Relaxed structures: I4/m Ti5Te4(110) on Pna21 MgGeN2(010)

3 cells of Ti5Te4(110) on 3 of MgGeN2(010), with [1-1-1] along [101]; the film is strained by +4.3% and +1.3% in the plane and −1.6% along its normal. The learned potential PET-MAD placed the film on the substrate, for up to three pairs of terminations. DFT then relaxed up to 6 Å on each side of the interface, with the rest of the substrate held and the rest of the film rigid, and the same atoms of each slab alone.

The interface (36 Ge, 36 Mg, 72 N, 24 Te and 30 Ti atoms), relaxed in r2SCAN+rVV10:
198
Lattice="5.1618 5.4905 0 -10.3235 5.4905 0 0 0 46.08" pbc="T T F"
N -4.499 3.072 6.88
N 0.663 3.072 6.88
N -4.499 8.562 6.88
Mg -5.223 4.936 7.031
Mg -0.061 4.936 7.031
Mg -5.222 10.427 7.031
N -7.23 4.948 7.165
N -2.068 4.948 7.165
N 3.093 4.948 7.165
Ge -2.834 3.316 7.298
Ge 2.328 3.315 7.298
Ge -2.834 8.806 7.298
N -2.076 2.194 8.535
N -7.238 7.685 8.535
N -2.076 7.685 8.535
Mg -0.015 2.266 8.629
Ge -7.791 5.909 8.649
Ge -2.629 5.909 8.649
Ge 2.533 5.909 8.649
Mg -5.177 7.757 8.629
Mg -0.015 7.757 8.629
N -9.643 5.818 8.768
N -4.481 5.818 8.768
N 0.681 5.818 8.768
N -7.062 5.176 10.189
N -1.9 5.176 10.189
N 3.261 5.176 10.189
Mg -2.58 3.223 10.33
Mg 2.581 3.223 10.33
Ge -5.204 5.089 10.314
Ge -0.042 5.089 10.314
Mg -2.58 8.714 10.33
Ge -5.204 10.579 10.314
N -4.683 3.295 10.425
N 0.478 3.295 10.425
N -4.683 8.786 10.425
N 0.488 0.55 11.834
N -4.673 6.04 11.834
N 0.488 6.04 11.834
Ge -0.04 2.34 11.949
Ge -5.202 7.831 11.949
Ge -0.04 7.831 11.949
Mg -7.743 5.957 11.967
Mg -2.581 5.957 11.967
Mg 2.58 5.957 11.967
N -1.899 2.415 12.072
N -7.061 7.906 12.072
N -1.899 7.906 12.072
N -4.48 3.075 13.486
N 0.681 3.075 13.486
N -4.48 8.566 13.486
Ge -2.621 3.15 13.609
Ge 2.541 3.15 13.609
Mg -5.162 5.024 13.591
Mg 0 5.024 13.591
Ge -2.621 8.641 13.609
Mg -5.162 10.514 13.591
N -7.254 4.941 13.725
N -2.093 4.941 13.725
N 3.069 4.941 13.725
N -2.093 2.195 15.13
N -7.254 7.686 15.13
N -2.093 7.686 15.13
Ge -7.783 5.896 15.246
Ge -2.621 5.896 15.246
Ge 2.541 5.896 15.246
Mg 0 2.278 15.263
Mg -5.162 7.769 15.263
Mg 0 7.769 15.263
N -9.642 5.82 15.369
N -4.48 5.82 15.369
N 0.681 5.82 15.369
N -7.061 5.161 16.783
N -1.899 5.161 16.783
N 3.262 5.161 16.783
Mg -2.581 3.212 16.888
Mg 2.58 3.212 16.888
Ge -5.202 5.086 16.906
Ge -0.04 5.086 16.906
Mg -2.581 8.703 16.888
Ge -5.202 10.576 16.906
N -4.673 3.295 17.021
N 0.488 3.295 17.021
N -4.673 8.786 17.021
N 0.488 0.55 18.427
N -4.673 6.04 18.427
N 0.488 6.04 18.427
Ge -0.04 2.34 18.542
Ge -5.202 7.831 18.542
Ge -0.04 7.831 18.542
Mg -7.743 5.957 18.56
Mg -2.581 5.957 18.56
Mg 2.58 5.957 18.56
N -1.899 2.415 18.665
N -7.061 7.906 18.665
N -1.899 7.906 18.665
N -4.48 3.075 20.079
N 0.681 3.075 20.079
N -4.48 8.566 20.079
Ge -2.621 3.15 20.202
Ge 2.541 3.15 20.202
Mg -5.162 5.024 20.185
Mg 0 5.024 20.185
Ge -2.621 8.641 20.202
Mg -5.162 10.514 20.185
N -7.251 4.938 20.344
N -2.089 4.94 20.29
N 3.057 4.943 20.321
N -2.105 2.203 21.714
N -7.235 7.693 21.724
N -2.113 7.689 21.738
Mg -0.007 2.297 21.846
Ge -2.624 5.896 21.796
Ge 2.549 5.901 21.845
N -4.474 5.793 21.943
N -9.643 5.851 21.927
Ge -7.786 5.912 21.858
Mg -5.132 7.76 21.853
Mg -0.035 7.771 21.868
N 0.692 5.837 22.022
N -1.861 5.079 23.264
N 3.27 5.163 23.376
Mg -2.717 3.198 23.455
Mg 2.636 3.228 23.501
Ge -0.033 5.042 23.525
Ge -5.192 5.123 23.524
N -7.055 5.249 23.452
N -4.614 8.852 23.537
Ge -5.179 10.604 23.479
N -4.837 3.287 23.647
N 0.569 3.299 23.625
Mg -2.509 8.732 23.577
Ge -0.255 2.205 24.882
Mg -2.464 5.881 24.943
N -9.768 6.065 24.945
N -4.484 6.17 24.878
N -1.978 2.375 25.096
Mg 2.476 6.023 25.098
Ge -5.055 7.927 25.075
N 0.3 5.921 25.224
Mg -7.762 6.174 25.169
N -6.941 8.13 25.349
Ge -0.078 8.053 25.415
N -2.122 7.844 25.541
Ti -3.308 7.477 26.946
Ti 0.178 5.493 27.198
Ti -6.64 8.627 27.169
Te 0.813 2.79 27.415
Te -2.497 4.517 27.423
Te -6.014 5.981 27.592
Te 2.818 6.007 28.157
Te -4.145 9.78 28.262
Te -0.625 7.888 28.476
Ti -8.095 6.667 29.288
Ti -1.149 2.923 29.385
Ti -4.488 4.698 29.421
Ti 1.623 3.945 29.818
Ti -1.885 5.774 29.842
Ti -5.231 7.572 29.79
Ti 4.291 4.848 30.265
Ti 1.044 6.695 30.279
Ti -2.608 8.579 30.316
Te 0.442 1.736 31.338
Te -6.468 5.418 31.315
Te -2.958 3.546 31.391
Ti -0.335 4.395 31.966
Ti -3.776 6.225 31.966
Ti -7.217 8.056 31.966
Te 2.337 5.269 32.228
Te -1.104 7.099 32.228
Te -4.545 8.929 32.228
Te -0.871 3.394 34.508
Te -4.312 5.224 34.508
Te -7.753 7.054 34.508
Ti 1.803 4.266 34.769
Ti -1.638 6.097 34.769
Ti -5.079 7.927 34.769
Te 4.491 5.155 35.311
Te 1.05 6.985 35.311
Te -2.391 8.816 35.311
Ti 0.539 1.901 36.443
Ti -2.902 3.731 36.443
Ti -6.343 5.561 36.443
Ti -0.096 4.84 36.806
Ti -3.538 6.67 36.806
Ti -6.979 8.5 36.806
Ti 2.704 5.95 37.332
Ti -0.737 7.78 37.332
Ti -4.178 9.611 37.332
Te -1.247 2.693 38.478
Te -4.688 4.523 38.478
Te -8.129 6.354 38.478
Ti 1.429 3.569 38.667
Ti -2.012 5.399 38.667
Ti -5.453 7.229 38.667
Te 4.069 4.373 39.251
Te 0.628 6.203 39.251
Te -2.813 8.033 39.251

The strained slab of I4/m Ti5Te4(110) alone (24 Te and 30 Ti atoms), relaxed in r2SCAN+rVV10:
54
Lattice="5.1618 5.4905 0 -10.3235 5.4905 0 0 0 25.6" pbc="T T F"
Te 0.849 2.622 6.905
Te -2.592 4.452 6.905
Te -6.033 6.283 6.905
Ti 0.054 5.252 7.501
Ti -3.387 7.082 7.501
Ti -6.828 8.912 7.501
Te 2.718 6.108 7.688
Te -0.723 7.938 7.688
Te -4.164 9.769 7.688
Ti -1.243 2.839 8.808
Ti -4.685 4.67 8.808
Ti -8.126 6.5 8.808
Ti 1.582 3.975 9.343
Ti -1.859 5.805 9.343
Ti -5.301 7.635 9.343
Ti 4.374 5.077 9.716
Ti 0.933 6.907 9.716
Ti -2.509 8.737 9.716
Te 0.428 1.83 10.812
Te -3.013 3.66 10.812
Te -6.454 5.49 10.812
Ti -0.334 4.529 11.398
Ti -3.775 6.359 11.398
Ti -7.216 8.19 11.398
Te 2.338 5.402 11.66
Te -1.103 7.233 11.66
Te -4.544 9.063 11.66
Te -0.87 3.528 13.94
Te -4.311 5.358 13.94
Te -7.752 7.188 13.94
Ti 1.804 4.4 14.201
Ti -1.637 6.231 14.201
Ti -5.078 8.061 14.201
Te 4.492 5.289 14.743
Te 1.051 7.119 14.743
Te -2.39 8.95 14.743
Ti 0.54 2.035 15.875
Ti -2.901 3.865 15.875
Ti -6.342 5.695 15.875
Ti -0.096 4.974 16.238
Ti -3.537 6.804 16.238
Ti -6.978 8.634 16.238
Ti 2.705 6.084 16.763
Ti -0.736 7.914 16.763
Ti -4.178 9.744 16.763
Te -1.246 2.827 17.91
Te -4.687 4.657 17.91
Te -8.129 6.487 17.91
Ti 1.43 3.703 18.098
Ti -2.011 5.533 18.098
Ti -5.452 7.363 18.098
Te 4.07 4.507 18.682
Te 0.629 6.337 18.682
Te -2.812 8.167 18.682

The interface (36 Ge, 36 Mg, 72 N, 24 Te and 30 Ti atoms), relaxed in r2SCAN+rVV10:
198
Lattice="5.1618 5.4905 0 -10.3235 5.4905 0 0 0 46.08" pbc="T T F"
N -2.08 2.248 6.879
N -7.241 7.739 6.879
N -2.08 7.739 6.879
Mg -0.079 2.253 7.039
Mg -5.24 7.743 7.039
Mg -0.079 7.743 7.039
N -9.616 5.85 7.155
N -4.454 5.85 7.155
N 0.708 5.85 7.155
Ge -7.863 6.175 7.316
Ge -2.702 6.175 7.316
Ge 2.46 6.175 7.316
Mg -2.591 3.246 8.608
Mg 2.57 3.246 8.608
N -7.038 5.142 8.559
N -1.877 5.142 8.559
N 3.285 5.142 8.559
Mg -2.591 8.737 8.608
Ge -5.182 5.087 8.665
Ge -0.021 5.087 8.665
Ge -5.182 10.577 8.665
N -4.686 3.3 8.774
N 0.475 3.3 8.774
N -4.686 8.79 8.774
N 0.487 0.559 10.191
N -4.675 6.05 10.191
N 0.487 6.05 10.191
Ge -0.047 2.349 10.303
Ge -5.209 7.84 10.303
Ge -0.047 7.84 10.303
N -1.902 2.425 10.422
Mg -7.737 5.964 10.361
Mg -2.575 5.964 10.361
Mg 2.586 5.964 10.361
N -7.064 7.916 10.422
N -1.902 7.916 10.422
N -4.48 3.075 11.84
N 0.681 3.075 11.84
N -4.48 8.566 11.84
Mg -5.162 5.024 11.945
Mg 0 5.024 11.945
Mg -5.162 10.514 11.945
Ge -2.621 3.15 11.962
Ge 2.541 3.15 11.962
Ge -2.621 8.641 11.962
N -7.254 4.941 12.078
N -2.093 4.941 12.078
N 3.069 4.941 12.078
N -2.093 2.195 13.484
N -7.254 7.686 13.484
N -2.093 7.686 13.484
Mg 0 2.278 13.617
Ge -7.783 5.896 13.599
Ge -2.621 5.896 13.599
Ge 2.541 5.896 13.599
Mg -5.162 7.769 13.617
Mg 0 7.769 13.617
N -9.642 5.82 13.722
N -4.48 5.82 13.722
N 0.681 5.82 13.722
N -7.061 5.161 15.136
N -1.899 5.161 15.136
N 3.262 5.161 15.136
Mg -2.581 3.212 15.241
Mg 2.58 3.212 15.241
Mg -2.581 8.703 15.241
Ge -5.202 5.086 15.259
Ge -0.04 5.086 15.259
Ge -5.202 10.576 15.259
N -4.673 3.295 15.374
N 0.488 3.295 15.374
N -4.673 8.786 15.374
N 0.488 0.55 16.78
N -4.673 6.04 16.78
N 0.488 6.04 16.78
Ge -0.04 2.34 16.896
Mg -7.743 5.957 16.913
Mg -2.581 5.957 16.913
Mg 2.58 5.957 16.913
Ge -5.202 7.831 16.896
Ge -0.04 7.831 16.896
N -1.899 2.415 17.019
N -7.061 7.906 17.019
N -1.899 7.906 17.019
N -4.48 3.075 18.433
N 0.681 3.075 18.433
N -4.48 8.566 18.433
Mg -5.162 5.024 18.538
Mg 0 5.024 18.538
Mg -5.162 10.514 18.538
Ge -2.621 3.15 18.555
Ge 2.541 3.15 18.555
Ge -2.621 8.641 18.555
N -7.254 4.941 18.671
N -2.093 4.941 18.671
N 3.069 4.941 18.671
N -2.093 2.195 20.077
N -7.254 7.686 20.077
N -2.093 7.686 20.077
Mg 0 2.278 20.21
Ge -7.783 5.896 20.192
Ge -2.621 5.896 20.192
Ge 2.541 5.896 20.192
Mg -5.162 7.769 20.21
Mg 0 7.769 20.21
N -9.637 5.833 20.327
N -4.479 5.815 20.296
N 0.683 5.797 20.336
N -1.9 5.146 21.733
N -7.07 5.156 21.739
N 3.282 5.185 21.71
Mg -2.598 3.215 21.825
Mg 2.584 3.231 21.826
Ge -5.209 5.069 21.823
Mg -2.617 8.701 21.832
N -4.689 3.274 21.938
Ge -0.048 5.051 21.871
N -4.693 8.802 21.935
Ge -5.186 10.589 21.867
N 0.49 3.27 22.035
N -4.623 6.04 23.286
N 0.457 6.005 23.384
Mg 2.613 5.985 23.446
Ge -5.21 7.81 23.447
Ge -0.122 7.784 23.433
N 0.474 0.541 23.453
Mg -2.556 5.952 23.543
N -7.074 7.888 23.528
Ge -0.009 2.346 23.583
Mg -7.708 5.949 23.59
N -1.96 7.901 23.592
N -1.87 2.459 23.651
N -4.547 2.994 24.913
Ge -2.781 3.194 25.039
Mg -4.927 5.021 25.046
N -4.509 8.573 24.957
N 2.858 4.917 25.149
Mg -5.41 10.421 25.105
N 0.656 3.017 25.215
Ge 2.692 3.078 25.177
Mg 0.774 5.153 25.252
Ge -2.67 8.481 25.281
N -2.625 5.003 25.516
N -6.791 5.718 25.485
Ti -6.682 6.65 26.948
Ti 0.84 2.694 27.166
Te -2.026 1.994 27.439
Ti -2.754 4.794 27.408
Te -9.11 5.493 27.559
Te -5.399 3.75 27.697
Te -0.101 5.373 28.22
Te -3.689 7.257 28.363
Te 3.188 3.672 28.525
Ti -7.539 4.119 29.429
Ti -0.701 0.504 29.486
Ti -4.033 2.179 29.452
Ti -1.297 3.271 29.856
Ti -8.282 6.948 29.862
Ti -4.797 5.153 29.953
Ti -1.994 6.067 30.294
Ti 1.316 4.334 30.399
Ti -5.493 7.901 30.395
Te -0.784 8.402 31.403
Te -4.233 10.244 31.417
Te 2.641 6.616 31.478
Ti 0.14 1.935 32.038
Ti -3.301 3.765 32.038
Ti -6.742 5.596 32.038
Te -0.629 4.639 32.3
Te -4.071 6.469 32.3
Te -7.512 8.299 32.3
Te -0.396 0.933 34.58
Te -3.837 2.764 34.58
Te -7.278 4.594 34.58
Ti -1.163 3.636 34.841
Ti -4.604 5.467 34.841
Ti -8.045 7.297 34.841
Te 1.525 4.525 35.383
Te -1.916 6.356 35.383
Te -5.357 8.186 35.383
Ti 2.734 6.761 36.515
Ti -0.707 8.592 36.515
Ti -4.148 10.422 36.515
Ti 0.378 2.38 36.878
Ti -3.063 4.21 36.878
Ti -6.504 6.04 36.878
Ti 3.179 3.49 37.404
Ti -0.262 5.32 37.404
Ti -3.704 7.15 37.404
Te 4.389 5.724 38.55
Te 0.948 7.554 38.55
Te -2.493 9.384 38.55
Ti -1.537 2.939 38.739
Ti -4.978 4.769 38.739
Ti -8.419 6.599 38.739
Te 1.103 3.743 39.323
Te -2.338 5.573 39.323
Te -5.779 7.403 39.323
